Relaxed surfaces of K2SiZn3P4 (Ibam)

Miller indices refer to the conventional cell with roughly a = 5.7 Å, b = 11.3 Å, c = 13.6 Å. A slab's termination, or an adsorbate's site, needn't be the most stable one. Unless it was free, the lattice is the bulk crystal's, which may come from another functional.

A (001) slab (8 K, 16 P, 4 Si and 12 Zn atoms), relaxed in r2SCAN:
40
Lattice="5.5845 0 0 0 11.0822 0 0 0 29.5295" pbc="T T F"
K 4.036 1.454 8.298
K 4.341 6.996 8.298
P 1.244 1.312 9.876
P 4.037 4.242 9.879
P 1.548 6.853 9.876
P 4.339 9.783 9.879
Zn 2.777 2.659 11.296
Zn 0.015 2.906 11.27
Zn 0.011 5.527 11.273
Si 2.78 5.532 11.271
Zn 0.015 8.2 11.296
Zn 2.777 8.447 11.27
Si 0.012 11.073 11.271
Zn 2.781 11.069 11.273
P 4.339 1.298 12.657
P 1.546 4.242 12.692
P 4.038 6.839 12.657
P 1.246 9.783 12.692
K 1.486 1.393 14.77
K 4.279 4.148 14.76
K 1.306 6.934 14.77
K 4.098 9.689 14.76
P 4.339 1.299 16.837
P 4.038 6.84 16.837
P 1.547 4.244 16.872
P 1.245 9.785 16.872
Zn 5.569 2.882 18.234
Zn 2.808 8.423 18.234
Zn 2.803 0.014 18.257
Si 5.572 0.009 18.258
Zn 2.808 2.636 18.26
Si 2.805 5.551 18.258
Zn 5.573 5.555 18.257
Zn 5.569 8.177 18.26
P 1.245 1.299 19.65
P 4.036 4.229 19.653
P 1.547 6.84 19.65
P 4.341 9.771 19.653
K 1.244 4.087 21.231
K 1.549 9.628 21.231

A (001) slab (8 K, 16 P, 4 Si and 12 Zn atoms), relaxed in r2SCAN with the first 16 atoms held:
40
Lattice="5.5845 0 0 0 11.0822 0 0 0 27.4352" pbc="T T F"
Si 0 0 11.272
Zn 2.792 0 11.272
Zn 2.792 2.645 11.272
Zn 0 2.896 11.272
Zn 0 5.541 11.272
Si 2.792 5.541 11.272
Zn 0 8.186 11.272
Zn 2.792 8.437 11.272
P 4.339 1.301 12.67
P 1.547 4.24 12.67
P 4.038 6.842 12.67
P 1.245 9.781 12.67
K 1.485 1.392 14.765
K 4.278 4.149 14.765
K 1.307 6.933 14.765
K 4.099 9.69 14.765
K 4.09 1.421 8.15
K 1.298 4.12 8.15
K 4.287 6.962 8.15
K 1.494 9.662 8.15
P 1.262 1.316 9.85
P 4.054 4.225 9.85
P 1.53 6.857 9.85
P 4.322 9.766 9.85
P 4.306 1.321 16.648
P 1.514 4.22 16.648
P 4.07 6.862 16.648
P 1.278 9.761 16.648
Si 0 0 18.044
Si 2.792 5.541 18.044
Zn 2.792 0 18.146
Zn 2.771 2.663 18.131
Zn 5.563 2.879 18.131
Zn 0 5.541 18.146
Zn 0.021 8.204 18.131
Zn 2.814 8.42 18.131
P 1.223 1.285 19.461
P 4.015 4.256 19.461
P 1.569 6.826 19.461
P 4.362 9.797 19.461

A (123) slab (16 K, 32 P, 8 Si and 24 Zn atoms), relaxed in r2SCAN:
80
Lattice="9.3428 0 0 -3.2347 15.398 0 0 0 26.2127" pbc="T T F"
Zn -0.232 5.958 8.014
Zn -0.957 10.024 8.018
Si -1.755 13.73 8.122
Zn 0.673 2.192 8.156
P 0.41 14.148 8.24
P 1.392 10.244 8.42
P -3.196 15.313 8.43
P 8.453 3.819 8.531
P 2.126 6.663 8.493
K 6.099 1.367 8.558
P 3.038 2.791 8.619
P -2.45 11.72 8.569
K 3.624 12.844 8.588
K 5.334 5.25 8.691
P -1.439 7.85 8.689
K 4.524 9.077 8.784
Zn 2.38 0.567 9.31
Si 0.732 8.236 9.325
Zn 1.362 4.467 9.399
Zn 0.017 12.053 9.435
Zn 0.65 14.395 10.82
Si 3.149 2.766 10.886
Zn 2.426 6.511 10.927
Zn 1.549 10.432 10.858
P 5.356 3.183 11.345
P 3.01 14.634 11.362
K 8.614 1.943 11.549
K 7.869 5.709 11.529
P 3.838 11.102 11.479
P 4.747 7.159 11.613
P 0.817 8.241 11.637
K 6.262 13.563 11.606
K 7.095 9.666 11.655
P 2.5 0.762 11.778
P 1.758 4.296 11.842
P 0.186 12.241 11.875
Zn 3.101 8.86 12.311
Si 2.392 12.651 12.322
Zn 4.873 1.034 12.422
Zn 4.015 4.955 12.398
Zn 5.606 3.38 13.79
Zn 3.229 14.857 13.815
Si 4.852 7.161 13.891
Zn 4.144 10.953 13.901
P 7.058 7.572 14.338
P 8.721 0.119 14.371
P 7.979 3.653 14.435
K 0.982 6.25 14.607
K 0.149 10.147 14.558
P 6.427 11.572 14.575
P 2.497 12.653 14.6
K 1.865 2.472 14.663
P 3.406 8.711 14.734
K -0.625 14.104 14.684
P 5.123 1.232 14.868
P 4.234 5.179 14.85
Si 7.33 1.649 15.326
Zn 4.818 13.301 15.285
Zn 6.595 5.418 15.393
Zn 5.695 9.381 15.355
Zn 7.227 7.76 16.777
Zn 5.882 15.346 16.814
Zn 8.099 3.848 16.903
Si 6.512 11.577 16.888
K 2.72 10.735 17.429
P -0.66 11.963 17.524
K 1.91 14.563 17.521
P 7.441 1.624 17.593
K 3.62 6.969 17.625
P 0.352 8.092 17.644
P 2.026 0.596 17.682
K 4.38 3.047 17.655
P 5.118 13.15 17.72
P 1.097 4.5 17.783
P 5.852 9.569 17.793
P 6.834 5.665 17.973
Zn 0.463 2.223 18.057
Si -0.344 6.083 18.091
Zn -1.142 9.788 18.195
Zn -1.866 13.855 18.199
